Relaxed surfaces of TiCo4Ga3 (I4/mmm)

Miller indices refer to the conventional cell with roughly a = 4.0 Å, c = 11.6 Å. A slab's termination, or an adsorbate's site, needn't be the most stable one. Unless it was free, the lattice is the bulk crystal's, which may come from another functional.

A (114) slab (24 Co, 18 Ga and 6 Ti atoms), relaxed in r2SCAN:
48
Lattice="5.8234 0 0 2.9117 8.118 0 0 0 24.8769" pbc="T T F"
Ga 2.912 5.911 7.202
Ga 2.912 1.778 7.269
Ga 5.823 5.818 7.261
Ti 5.823 1.83 7.384
Co 4.382 7.863 7.396
Co 7.265 7.863 7.396
Co 1.523 3.856 7.48
Co 4.3 3.856 7.48
Co 1.435 1.802 9.399
Co 4.388 1.802 9.399
Ga 2.912 3.812 9.439
Ga 5.823 3.83 9.38
Co 4.359 5.83 9.398
Co 7.288 5.83 9.398
Ga 2.912 7.858 9.382
Ti 5.823 7.856 9.369
Ga 2.912 1.719 11.41
Ga 5.823 1.729 11.427
Co 1.452 3.736 11.41
Co 4.372 3.736 11.41
Ti 2.912 5.797 11.425
Ga 5.823 5.793 11.424
Co 4.367 7.839 11.444
Co 7.28 7.839 11.444
Co 1.455 1.657 13.433
Co 4.368 1.657 13.433
Ga 2.912 3.703 13.453
Ti 5.823 3.7 13.452
Co 4.363 5.761 13.467
Co 7.283 5.761 13.467
Ga 2.912 7.768 13.45
Ga 5.823 7.778 13.467
Ga 5.823 5.684 15.438
Ti 2.912 1.641 15.508
Ga 5.823 1.638 15.495
Co 1.447 3.666 15.479
Co 4.376 3.666 15.479
Ga 2.912 5.667 15.497
Co 4.347 7.695 15.478
Co 7.3 7.695 15.478
Co 4.434 5.641 17.397
Co 7.213 5.641 17.397
Co 1.47 1.634 17.481
Co 4.353 1.634 17.481
Ti 2.912 7.666 17.493
Ga 2.912 3.678 17.616
Ga 5.823 7.719 17.609
Ga 5.823 3.585 17.675

A (001) slab (8 Co, 6 Ga and 2 Ti atoms), relaxed in r2SCAN:
16
Lattice="4.1178 0 0 0 4.1178 0 0 0 25.9986" pbc="T T F"
Ga 0 0 7.498
Co 2.059 0 8.759
Co 0 2.059 8.759
Ga 2.059 2.059 10.073
Ti 0 0 10.18
Co 2.059 0 11.626
Co 0 2.059 11.626
Ga 0 0 13.01
Ga 2.059 2.059 12.988
Co 2.059 0 14.373
Co 0 2.059 14.373
Ti 2.059 2.059 15.818
Ga 0 0 15.925
Co 2.059 0 17.239
Co 0 2.059 17.239
Ga 2.059 2.059 18.5

A (116) slab (28 Co, 21 Ga and 7 Ti atoms), relaxed in r2SCAN:
56
Lattice="5.8234 0 0 0 10.4063 0 0 0 25.7666" pbc="T T F"
Ga 0 4.64 7.423
Co 1.45 6.526 7.822
Co 4.374 6.526 7.822
Ga 0 8.542 8.045
Ti 2.912 8.61 8.197
Co 1.373 0.12 8.671
Co 4.45 0.12 8.671
Ga 2.912 2.086 8.813
Ga 0 2.166 8.759
Co 1.47 4.093 9.268
Co 4.353 4.093 9.268
Ti 0 6.134 9.723
Ga 2.912 6.066 9.693
Co 1.483 8.154 10.138
Co 4.34 8.154 10.138
Ga 2.912 10.148 10.524
Ga 0 10.098 10.584
Co 1.443 1.707 10.88
Co 4.381 1.707 10.88
Ga 0 3.701 11.25
Ti 2.912 3.68 11.257
Co 1.46 5.711 11.718
Co 4.363 5.711 11.718
Ga 0 7.676 12.094
Ga 2.912 7.682 12.101
Co 1.46 9.65 12.497
Co 4.364 9.65 12.497
Ti 0 1.26 12.883
Ga 2.912 1.26 12.883
Co 1.46 3.276 13.27
Co 4.363 3.276 13.27
Ga 2.912 5.244 13.666
Ga 0 5.25 13.673
Co 1.46 7.216 14.049
Co 4.363 7.216 14.049
Ga 0 9.226 14.517
Ti 2.912 9.246 14.51
Co 1.443 0.814 14.887
Co 4.381 0.814 14.887
Ga 0 2.829 15.182
Ga 2.912 2.778 15.243
Co 1.483 4.773 15.629
Co 4.34 4.773 15.629
Ti 0 6.793 16.044
Ga 2.912 6.86 16.073
Co 1.471 8.833 16.499
Co 4.353 8.833 16.499
Ga 0 0.354 17.008
Ga 2.912 0.434 16.954
Co 1.373 2.4 17.096
Co 4.45 2.4 17.096
Ti 2.912 4.316 17.569
Ga 0 4.385 17.722
Co 1.45 6.401 17.945
Co 4.374 6.401 17.945
Ga 0 8.286 18.344
